Relaxed structures: P21/c Ca3WO6(010) on I-42d CuGaSe2(110)

2 cells of Ca3WO6(010) on 2 of CuGaSe2(110), with [101] along [1-10]; the film is strained by +0.1% and −0.8% in the plane and +0.3% along its normal. The learned potential PET-MAD placed the film on the substrate, for up to three pairs of terminations. DFT then relaxed up to 6 Å on each side of the interface, with the rest of the substrate held and the rest of the film rigid, and the same atoms of each slab alone.

The interface (42 Ca, 24 Cu, 24 Ga, 84 O, 48 Se and 14 W atoms), relaxed in r2SCAN+rVV10:
236
Lattice="4.6083 6.4309 0 -8.9742 6.4309 0 0 0 57.6" pbc="T T F"
Se -3.401 2.473 7.216
Se -5.584 8.904 7.216
Se -7.938 5.701 7.557
Se -1.146 5.7 7.557
Ga -5.898 6.819 8.136
Ga 0.893 6.819 8.136
Cu -1.494 3.41 8.161
Cu -3.676 9.841 8.161
Cu -6.474 9.459 9.357
Cu 0.317 9.459 9.357
Se 0.098 2.423 9.57
Se -4.485 5.522 9.566
Se 2.306 5.522 9.566
Ga -2.25 6.434 9.555
Ga 4.541 6.435 9.555
Se -2.085 8.853 9.57
Ga -1.067 3.226 11.525
Se -7.863 5.647 11.545
Se -1.071 5.647 11.545
Cu -5.586 6.423 11.511
Cu 1.205 6.423 11.511
Se -5.537 8.832 11.501
Se 1.254 8.832 11.501
Ga -3.25 9.657 11.525
Cu 0 0 13.504
Se 0.021 2.399 13.519
Ga -4.487 3.215 13.504
Ga 2.304 3.215 13.504
Se -4.448 5.639 13.489
Se 2.343 5.639 13.489
Cu -2.183 6.431 13.504
Se -2.161 8.83 13.519
Se -3.356 2.424 15.497
Cu -1.091 3.215 15.482
Se -1.07 5.615 15.467
Ga -5.579 6.431 15.482
Ga 1.213 6.431 15.482
Se -5.539 8.855 15.497
Cu -3.274 9.646 15.482
Se -3.253 12.045 15.467
Se 0.039 2.424 17.445
Se -2.144 8.855 17.445
Ga 0 0 17.46
Cu -4.487 3.215 17.46
Cu 2.304 3.215 17.46
Se -4.466 5.615 17.475
Se 2.326 5.615 17.475
Ga -2.183 6.431 17.46
Ga -1.091 3.215 19.438
Cu -5.579 6.431 19.438
Cu 1.213 6.431 19.438
Se -5.557 8.83 19.422
Se 1.234 8.83 19.422
Ga -3.274 9.646 19.438
Se -7.843 5.639 19.453
Se -1.052 5.639 19.453
Cu 0 0 21.416
Se 0.021 2.399 21.431
Ga -4.487 3.215 21.416
Ga 2.304 3.215 21.416
Se -4.448 5.639 21.4
Se 2.343 5.639 21.4
Cu -2.183 6.431 21.416
Se -2.161 8.83 21.431
Se -3.356 2.424 23.409
Cu -1.091 3.215 23.393
Se -1.07 5.615 23.378
Ga -5.579 6.431 23.393
Ga 1.213 6.431 23.393
Se -5.539 8.855 23.409
Cu -3.274 9.646 23.393
Se -3.253 12.045 23.378
Se 0.045 2.436 25.347
Se -2.111 8.846 25.305
Ga -0.002 0.007 25.378
Cu -4.459 3.204 25.395
Cu 2.302 3.221 25.371
Se -4.469 5.598 25.388
Se 2.325 5.61 25.377
Ga -2.193 6.421 25.377
Ga -3.299 9.663 27.232
Ga -1.09 3.255 27.316
Cu -5.582 6.388 27.347
Cu 1.169 6.386 27.31
Se -5.545 8.779 27.302
Se -7.86 5.644 27.382
Se -1.105 5.666 27.414
Se 1.272 8.789 27.35
Ga -4.543 3.301 29.21
Se -2.188 8.885 29.205
Se 0.078 2.412 29.282
Se 2.171 5.627 29.332
Cu 4.486 6.361 29.268
Ga -6.55 9.73 29.259
Se -4.59 5.707 29.44
Cu -2.275 6.455 29.387
O -5.739 9.116 30.922
O 0.521 9.175 30.915
O -1.311 5.973 31.193
O -4.159 12.437 31.179
Ca 2.32 8.021 31.475
Ca -2.348 11.338 31.509
Ca 0.923 1.525 31.913
Ca -3.462 4.739 31.921
O -3.236 9.272 31.978
Ca 3.191 4.945 32.239
O 1.154 6.249 32.233
Ca -1.147 8.2 32.17
O -1.519 3.608 32.318
O -6.114 6.928 32.347
W -4.708 8.225 32.264
W -0.218 5.034 32.354
O 1.074 3.696 32.705
O -3.593 6.858 32.865
O -5.325 4.239 33.281
O -0.844 1.079 33.365
O -5.228 9.069 33.766
O 0.856 8.527 33.882
O -3.622 11.726 33.903
O -0.76 5.566 33.994
O -1.784 8.574 34.529
Ca -1.575 3.08 34.611
O 2.717 5.37 34.583
Ca -6.033 6.266 34.572
Ca 1.87 3.328 34.934
W 4.245 6.473 34.883
W -0.27 9.679 34.868
Ca -2.606 6.546 34.959
O -3.367 4.414 35.18
O -7.794 7.61 35.191
Ca 0.916 6.652 35.263
Ca -3.601 9.872 35.285
O -5.978 4.445 35.923
O -1.446 1.25 35.964
O 0.073 3.831 36.239
O -4.428 7.069 36.215
O 0.152 8.709 36.513
O -4.335 11.924 36.513
O -1.36 6.116 36.798
O -5.847 9.332 36.798
Ca 0.718 1.748 37.466
Ca -3.769 4.964 37.466
O 1.239 5.952 37.503
O -3.248 9.168 37.503
W -0.323 4.874 37.818
W -4.811 8.09 37.818
Ca 1.98 8.09 37.818
Ca -2.507 11.305 37.818
O -1.887 3.797 38.13
O -6.374 7.013 38.13
Ca 3.119 4.785 38.17
Ca -1.368 8 38.17
O 0.714 3.635 38.839
O -3.773 6.85 38.839
O -0.801 1.043 39.125
O -5.288 4.258 39.125
O -0.74 5.862 39.427
O -5.227 9.077 39.427
O 0.775 8.458 39.711
O -3.712 11.673 39.711
Ca -1.428 3.178 40.38
O 2.661 5.405 40.417
Ca -5.915 6.394 40.38
O -1.826 8.621 40.417
Ca 1.92 3.265 40.731
Ca -2.567 6.481 40.731
W 4.223 6.483 40.732
W -0.264 9.698 40.732
O -3.309 4.344 41.047
O -7.796 7.559 41.047
Ca 0.779 6.572 41.083
Ca -3.708 9.788 41.083
O -1.421 1.292 41.754
O -5.908 4.508 41.754
O 0.094 3.885 42.036
O -4.394 7.1 42.036
O 0.152 8.709 42.34
O -4.335 11.924 42.34
O -1.36 6.116 42.625
O -5.847 9.332 42.625
Ca 0.718 1.748 43.293
Ca -3.769 4.964 43.293
O 1.239 5.952 43.33
O -3.248 9.168 43.33
W -0.323 4.874 43.645
W -4.811 8.09 43.645
Ca 1.98 8.09 43.645
Ca -2.507 11.305 43.645
O -1.887 3.797 43.957
Ca 3.119 4.785 43.997
O -6.374 7.013 43.957
Ca -1.368 8 43.997
O 0.714 3.635 44.666
O -3.773 6.85 44.666
O -0.801 1.043 44.953
O -5.288 4.258 44.953
O -0.74 5.862 45.254
O -5.227 9.077 45.254
O 0.777 8.499 45.492
O -3.71 11.715 45.492
Ca -1.555 3.082 46.128
Ca -6.042 6.297 46.128
O 2.658 5.361 46.284
O -1.829 8.576 46.284
Ca 1.953 3.195 46.552
Ca -2.534 6.41 46.552
W 4.208 6.486 46.602
W -0.279 9.702 46.602
O -3.344 4.343 46.948
Ca 0.859 6.678 46.867
O -7.831 7.558 46.948
Ca -3.628 9.893 46.867
O -1.527 1.245 47.58
O 0.018 3.917 47.609
O -6.014 4.461 47.58
O -4.469 7.132 47.609
O 0.195 8.649 48.092
O -4.292 11.864 48.092
O -1.522 6.084 48.627
O -6.009 9.299 48.627
W -0.335 4.694 49.19
O 0.957 6.112 49.227
W -4.822 7.909 49.19
O -3.531 9.328 49.227
Ca 0.72 1.573 49.366
Ca -3.767 4.789 49.366
Ca 2.947 4.978 49.65
Ca -1.539 8.193 49.65
Ca 2.067 8.064 49.711
Ca -2.42 11.279 49.711
O -1.795 3.784 49.868
O -6.282 7 49.868
O 0.82 3.795 50.277
O -3.667 7.01 50.277
O 3.751 6.873 50.379
O -0.736 10.088 50.379

The strained slab of P21/c Ca3WO6(010) alone (42 Ca, 84 O and 14 W atoms), relaxed in r2SCAN+rVV10:
140
Lattice="4.6083 6.4309 0 -8.9742 6.4309 0 0 0 33.6" pbc="T T F"
O 0.207 9.292 7.173
O -4.29 12.509 7.176
O -1.496 5.963 7.271
O -5.981 9.174 7.262
O 1.134 5.959 7.671
O -3.35 9.17 7.669
Ca 1.885 8.109 7.829
Ca -2.61 11.327 7.83
Ca 0.875 1.556 7.853
Ca -3.611 4.77 7.856
Ca 3.107 4.951 8.183
Ca -1.371 8.175 8.182
O -1.621 3.635 8.289
W -0.331 5.057 8.344
O -6.113 6.852 8.289
W -4.819 8.272 8.341
O 0.845 3.662 8.923
O -3.65 6.875 8.929
O -0.856 1.107 9.44
O -5.346 4.316 9.436
O -0.689 5.833 9.921
O -5.178 9.058 9.913
O 0.86 8.495 9.957
O -3.627 11.711 9.958
O 2.679 5.411 10.589
O -1.809 8.625 10.59
Ca -1.522 3.076 10.659
Ca -6.007 6.29 10.655
W 4.225 6.486 10.931
W -0.264 9.701 10.931
Ca 1.867 3.344 10.987
Ca -2.619 6.559 10.988
O -3.321 4.391 11.243
O -7.805 7.605 11.246
Ca 0.887 6.673 11.405
Ca -3.602 9.888 11.405
O -1.444 1.253 12.034
O -5.932 4.468 12.033
O 0.065 3.858 12.289
O -4.422 7.074 12.288
O 0.141 8.714 12.582
O -4.346 11.93 12.582
O -1.371 6.122 12.867
O -5.858 9.338 12.867
Ca 0.707 1.754 13.534
Ca -3.78 4.97 13.534
O 1.228 5.958 13.572
O -3.259 9.174 13.572
W -0.334 4.88 13.887
W -4.822 8.096 13.887
Ca 1.969 8.096 13.887
Ca -2.518 11.311 13.887
O -1.897 3.803 14.199
Ca 3.108 4.791 14.239
O -6.385 7.019 14.199
Ca -1.379 8.006 14.239
O 0.703 3.64 14.908
O -3.784 6.856 14.908
O -0.812 1.049 15.194
O -5.299 4.264 15.194
O -0.751 5.868 15.495
O -5.238 9.083 15.495
O 0.764 8.464 15.78
O -3.723 11.679 15.78
Ca -1.439 3.184 16.449
Ca -5.926 6.399 16.449
O 2.65 5.411 16.486
O -1.837 8.627 16.486
Ca 1.909 3.271 16.8
Ca -2.578 6.487 16.8
W 4.212 6.489 16.801
W -0.275 9.704 16.801
O -3.32 4.35 17.116
O -7.807 7.565 17.116
Ca 0.768 6.578 17.152
Ca -3.719 9.794 17.152
O -1.432 1.298 17.823
O -5.919 4.514 17.823
O 0.083 3.891 18.105
O -4.405 7.106 18.105
O 0.141 8.714 18.409
O -4.346 11.93 18.409
O -1.371 6.122 18.694
O -5.858 9.338 18.694
Ca 0.707 1.754 19.362
Ca -3.78 4.97 19.362
O 1.228 5.958 19.399
O -3.259 9.174 19.399
W -0.334 4.88 19.714
W -4.822 8.096 19.714
Ca 1.969 8.096 19.715
Ca -2.518 11.311 19.715
O -1.897 3.803 20.026
O -6.385 7.019 20.026
Ca 3.108 4.791 20.066
Ca -1.379 8.006 20.066
O 0.703 3.64 20.735
O -3.784 6.856 20.735
O -0.812 1.049 21.022
O -5.299 4.264 21.022
O -0.751 5.868 21.323
O -5.238 9.083 21.323
O 0.766 8.505 21.561
O -3.721 11.721 21.561
Ca -1.566 3.087 22.197
Ca -6.053 6.303 22.197
O 2.647 5.367 22.353
O -1.84 8.582 22.353
Ca 1.942 3.2 22.621
Ca -2.545 6.416 22.621
W 4.197 6.492 22.671
W -0.29 9.708 22.671
Ca 0.848 6.684 22.936
Ca -3.639 9.899 22.936
O -3.355 4.349 23.017
O -7.842 7.564 23.017
O -1.538 1.251 23.648
O -6.025 4.467 23.648
O 0.007 3.922 23.678
O -4.48 7.138 23.678
O 0.184 8.655 24.161
O -4.303 11.87 24.161
O -1.532 6.09 24.696
O -6.02 9.305 24.696
W -0.346 4.7 25.259
O 0.946 6.118 25.296
W -4.833 7.915 25.259
O -3.542 9.334 25.296
Ca 0.709 1.579 25.435
Ca -3.778 4.795 25.435
Ca 2.937 4.984 25.719
Ca -1.55 8.199 25.719
Ca 2.056 8.07 25.78
Ca -2.431 11.285 25.78
O -1.806 3.79 25.937
O -6.293 7.006 25.937
O 0.809 3.801 26.346
O -3.678 7.016 26.346
O 3.74 6.879 26.448
O -0.747 10.094 26.448

The interface (42 Ca, 24 Cu, 24 Ga, 84 O, 48 Se and 14 W atoms), relaxed in r2SCAN+rVV10:
236
Lattice="4.6083 6.4309 0 -8.9742 6.4309 0 0 0 57.6" pbc="T T F"
Se -3.401 2.473 6.804
Se -5.584 8.904 6.804
Se -7.938 5.701 7.145
Se -1.146 5.7 7.145
Cu -1.494 3.41 7.749
Ga -5.898 6.819 7.724
Ga 0.893 6.819 7.724
Cu -3.676 9.841 7.749
Cu -6.474 9.459 8.945
Cu 0.317 9.459 8.945
Ga -2.25 6.434 9.143
Ga 4.541 6.435 9.143
Se 0.098 2.423 9.158
Se -4.485 5.522 9.154
Se 2.306 5.522 9.154
Se -2.085 8.853 9.158
Ga -1.067 3.226 11.113
Se -7.863 5.647 11.133
Se -1.071 5.647 11.133
Cu -5.586 6.423 11.099
Cu 1.205 6.423 11.099
Se -5.537 8.832 11.089
Se 1.254 8.832 11.089
Ga -3.25 9.657 11.113
Cu 0 0 13.092
Se 0.021 2.399 13.107
Ga -4.487 3.215 13.092
Ga 2.304 3.215 13.092
Se -4.448 5.639 13.077
Se 2.343 5.639 13.077
Cu -2.183 6.431 13.092
Se -2.161 8.83 13.107
Se -3.356 2.424 15.085
Cu -1.091 3.215 15.07
Se -1.07 5.615 15.055
Ga -5.579 6.431 15.07
Ga 1.213 6.431 15.07
Se -5.539 8.855 15.085
Cu -3.274 9.646 15.07
Se -3.253 12.045 15.055
Ga 0 0 17.048
Se 0.039 2.424 17.033
Cu -4.487 3.215 17.048
Cu 2.304 3.215 17.048
Ga -2.183 6.431 17.048
Se -2.144 8.855 17.033
Se -4.466 5.615 17.063
Se 2.326 5.615 17.063
Ga -1.091 3.215 19.026
Se -7.843 5.639 19.041
Se -1.052 5.639 19.041
Cu -5.579 6.431 19.026
Cu 1.213 6.431 19.026
Se -5.557 8.83 19.011
Se 1.234 8.83 19.011
Ga -3.274 9.646 19.026
Cu 0 0 21.004
Se 0.021 2.399 21.019
Ga -4.487 3.215 21.004
Ga 2.304 3.215 21.004
Se -4.448 5.639 20.988
Se 2.343 5.639 20.988
Cu -2.183 6.431 21.004
Se -2.161 8.83 21.019
Se -3.356 2.424 22.997
Cu -1.091 3.215 22.982
Se -1.07 5.615 22.966
Ga -5.579 6.431 22.982
Ga 1.213 6.431 22.982
Se -5.539 8.855 22.997
Cu -3.274 9.646 22.982
Se -3.253 12.045 22.966
Se 0.026 2.412 24.932
Cu 2.27 3.258 24.95
Se -4.429 5.582 24.945
Ga -2.17 6.475 24.936
Se -2.129 8.889 24.943
Se 2.332 5.654 25.009
Ga -8.949 6.414 24.976
Cu 0.155 9.601 25.006
Se -5.467 8.793 26.805
Ga -1.249 3.202 26.851
Se -0.958 5.607 26.856
Cu -5.572 6.399 26.859
Se -7.826 5.656 26.987
Se 1.146 8.761 27.028
Ga -3.197 9.665 26.992
Cu 1.367 6.294 27.172
Ga 2.012 3.62 28.104
Cu -2.454 6.593 28.306
Se 0.019 2.531 28.776
Cu -0.038 0.048 28.877
Ga -4.515 3.509 28.943
Se -4.544 5.898 28.935
Se -2.134 8.815 29
Se 2.372 5.586 29.244
O -3.47 3.296 30.449
O -7.866 6.586 30.517
O 2.848 7.522 31.169
O -1.591 10.748 31.16
O 0.1 7.612 31.718
Ca 0.272 2.014 31.75
Ca -4.184 5.26 31.79
Ca -0.663 5.534 31.843
O -4.301 10.771 31.752
W -7.413 5.469 31.893
Ca -5.17 8.732 31.881
W -2.966 2.211 31.95
O -1.446 3.481 32.203
O -5.867 6.687 32.292
Ca 2.9 5.619 32.409
Ca -1.664 8.907 32.448
O 2.026 3.027 33.083
O -3.971 3.469 33.101
O -2.432 6.218 33.115
O -8.486 6.681 33.094
O 2.114 7.781 33.639
O 0.602 5.174 33.705
O -3.835 8.401 33.697
O -2.314 11.036 33.674
Ca -1.909 3.951 34.426
Ca -6.422 7.074 34.455
O 3.15 4.993 34.596
O -1.317 8.215 34.606
W 1.584 3.909 34.802
W -2.889 7.138 34.813
Ca -0.721 0.693 34.9
Ca -5.186 3.904 34.913
O 0.026 2.846 35.082
O -4.429 6.057 35.098
Ca -3.908 10.272 35.127
Ca 0.547 7.013 35.156
O -1.841 5.868 35.77
O -6.367 9.06 35.758
O -3.372 3.34 36.17
O -7.895 6.546 36.174
O 1.144 4.897 36.423
O -3.343 8.112 36.423
O 2.656 7.489 36.707
O -1.831 10.705 36.707
Ca 0.457 2.211 37.375
Ca -4.031 5.426 37.375
O 0.056 7.653 37.413
O -4.431 10.869 37.413
W -2.989 2.3 37.728
W -7.476 5.516 37.728
Ca -0.684 5.516 37.728
Ca -5.171 8.731 37.728
O -1.426 3.377 38.04
O -5.913 6.593 38.04
Ca 2.664 5.605 38.08
Ca -1.823 8.82 38.08
O -4.027 3.54 38.748
O -8.514 6.756 38.748
O 1.976 2.917 39.035
O -2.511 6.132 39.035
O 2.036 7.744 39.336
O -2.451 10.959 39.336
O 0.521 5.148 39.62
O -3.966 8.363 39.62
Ca -1.884 3.997 40.29
O 3.122 4.985 40.327
Ca -6.371 7.212 40.29
O -1.365 8.2 40.327
Ca -0.746 0.694 40.641
Ca -5.233 3.909 40.641
W 1.56 3.908 40.642
W -2.927 7.123 40.642
O -0.004 2.831 40.956
O -4.491 6.046 40.956
Ca 0.517 7.033 40.993
Ca -3.97 10.249 40.993
O -1.892 5.883 41.664
O -6.379 9.098 41.664
O -3.406 3.29 41.946
O -7.893 6.505 41.946
O 1.144 4.897 42.25
O -3.343 8.112 42.25
O 2.656 7.489 42.535
O -1.831 10.705 42.535
Ca 0.457 2.211 43.203
Ca -4.031 5.426 43.203
O 0.056 7.653 43.24
O -4.431 10.869 43.24
W -2.989 2.3 43.555
W -7.476 5.516 43.555
Ca -0.684 5.516 43.555
Ca -5.171 8.731 43.555
O -1.426 3.377 43.867
Ca 2.664 5.605 43.907
O -5.913 6.593 43.867
Ca -1.823 8.82 43.907
O -4.027 3.54 44.576
O -8.514 6.756 44.576
O 1.976 2.917 44.862
O -2.511 6.132 44.862
O 2.036 7.744 45.163
O -2.451 10.959 45.163
O 0.546 5.197 45.518
O -3.941 8.412 45.518
Ca -1.996 3.917 46.153
O 3.112 4.95 46.179
Ca -6.483 7.132 46.153
O -1.375 8.165 46.179
Ca -0.772 0.68 46.399
Ca -5.26 3.895 46.399
W 1.542 3.901 46.463
W -2.945 7.117 46.463
O -0.051 2.852 46.7
O -4.538 6.067 46.7
Ca 0.602 7.22 46.893
Ca -3.885 10.435 46.893
O -2.011 5.779 47.539
O -6.498 8.995 47.539
O -3.561 3.189 47.721
O -8.048 6.404 47.721
O 1.201 4.776 48.196
O 2.659 7.577 48.238
O -3.286 7.992 48.196
O -1.828 10.793 48.238
Ca 0.284 2.043 48.832
Ca -4.203 5.258 48.832
O 0.02 7.519 49.106
O -4.467 10.734 49.106
Ca -0.639 5.402 49.224
Ca -5.126 8.618 49.224
Ca 2.925 5.814 49.539
Ca -1.562 9.03 49.539
W -2.972 2.281 49.55
W -7.459 5.496 49.55
O -1.426 3.363 49.689
O -5.913 6.579 49.689
O -4.121 3.499 50.292
O -8.608 6.714 50.292
O 1.988 7.499 50.809
O -2.499 10.715 50.809

The strained slab of P21/c Ca3WO6(010) alone (42 Ca, 84 O and 14 W atoms), relaxed in r2SCAN+rVV10:
140
Lattice="4.6083 6.4309 0 -8.9742 6.4309 0 0 0 33.6" pbc="T T F"
O -3.337 3.501 6.643
O -7.824 6.716 6.642
O 2.781 7.52 7.166
O -1.705 10.737 7.167
O 0.082 7.654 7.792
O -4.404 10.87 7.792
Ca 0.22 1.989 7.888
W -2.981 2.304 7.916
Ca -4.267 5.204 7.889
W -7.468 5.52 7.916
Ca -0.707 5.603 8.197
Ca -5.195 8.819 8.197
O -1.365 3.491 8.355
O -5.852 6.707 8.356
Ca 2.858 5.763 8.617
Ca -1.629 8.979 8.617
O 1.947 3.034 9.235
O -4.002 3.457 9.216
O -2.539 6.243 9.239
O -8.488 6.673 9.215
O 2.207 7.834 9.738
O -2.28 11.049 9.739
O 0.656 5.236 9.898
O -3.829 8.449 9.896
Ca -1.945 3.812 10.557
Ca -6.432 7.025 10.559
O 3.184 4.972 10.747
O -1.302 8.186 10.747
Ca -0.696 0.701 11.05
W 1.599 3.91 10.977
W -2.888 7.124 10.978
Ca -5.183 3.916 11.05
O 0.036 2.858 11.266
O -4.451 6.073 11.266
Ca 0.633 7.089 11.285
Ca -3.856 10.303 11.285
O -1.873 5.829 11.906
O -6.358 9.045 11.903
O -3.386 3.311 12.316
O -7.874 6.527 12.317
O 1.162 4.893 12.578
O -3.325 8.108 12.578
O 2.674 7.485 12.863
O -1.813 10.701 12.863
Ca 0.475 2.207 13.531
Ca -4.012 5.422 13.531
O 0.075 7.649 13.568
O -4.412 10.865 13.568
W -2.971 2.296 13.883
W -7.458 5.512 13.883
Ca -0.666 5.511 13.883
Ca -5.153 8.727 13.883
O -1.408 3.373 14.195
Ca 2.682 5.601 14.235
O -5.895 6.589 14.195
Ca -1.805 8.816 14.235
O -4.009 3.536 14.903
O -8.496 6.752 14.903
O 1.994 2.912 15.19
O -2.493 6.128 15.19
O 2.054 7.739 15.491
O -2.433 10.955 15.491
O 0.539 5.144 15.776
O -3.948 8.359 15.776
Ca -1.866 3.993 16.445
Ca -6.353 7.208 16.445
O 3.14 4.981 16.482
O -1.347 8.196 16.482
Ca -0.727 0.69 16.796
Ca -5.215 3.905 16.796
W 1.578 3.904 16.797
W -2.909 7.119 16.797
O 0.014 2.827 17.112
O -4.473 6.042 17.112
Ca 0.535 7.029 17.148
Ca -3.952 10.245 17.148
O -1.873 5.878 17.819
O -6.36 9.094 17.819
O -3.388 3.286 18.101
O -7.875 6.501 18.101
O 1.162 4.893 18.405
O -3.325 8.108 18.405
O 2.674 7.485 18.69
O -1.813 10.701 18.69
Ca 0.475 2.207 19.358
Ca -4.012 5.422 19.358
O 0.075 7.649 19.395
O -4.412 10.865 19.395
W -2.971 2.296 19.71
W -7.458 5.512 19.71
Ca -0.666 5.511 19.71
Ca -5.153 8.727 19.71
O -1.408 3.373 20.022
O -5.895 6.589 20.022
Ca 2.682 5.601 20.062
Ca -1.805 8.816 20.062
O -4.009 3.536 20.731
O -8.496 6.752 20.731
O 1.994 2.912 21.018
O -2.493 6.128 21.018
O 2.054 7.739 21.319
O -2.433 10.955 21.319
O 0.565 5.193 21.673
O -3.922 8.408 21.673
Ca -1.978 3.913 22.308
O 3.13 4.946 22.334
Ca -6.465 7.128 22.308
O -1.357 8.161 22.334
Ca -0.754 0.676 22.554
Ca -5.241 3.891 22.554
W 1.561 3.897 22.618
W -2.926 7.113 22.618
O -0.032 2.848 22.855
O -4.519 6.063 22.855
Ca 0.62 7.216 23.048
Ca -3.867 10.431 23.048
O -1.992 5.775 23.695
O -6.48 8.99 23.695
O -3.543 3.185 23.876
O -8.03 6.4 23.876
O 1.219 4.772 24.351
O 2.677 7.573 24.393
O -3.268 7.988 24.351
O -1.81 10.789 24.393
Ca 0.302 2.039 24.987
Ca -4.185 5.254 24.987
O 0.038 7.515 25.261
O -4.449 10.73 25.261
Ca -0.62 5.398 25.379
Ca -5.108 8.614 25.379
W -2.954 2.277 25.705
W -7.441 5.492 25.705
Ca 2.944 5.81 25.694
Ca -1.543 9.026 25.694
O -1.408 3.359 25.844
O -5.895 6.574 25.844
O -4.102 3.495 26.447
O -8.589 6.71 26.447
O 2.006 7.495 26.964
O -2.481 10.71 26.964
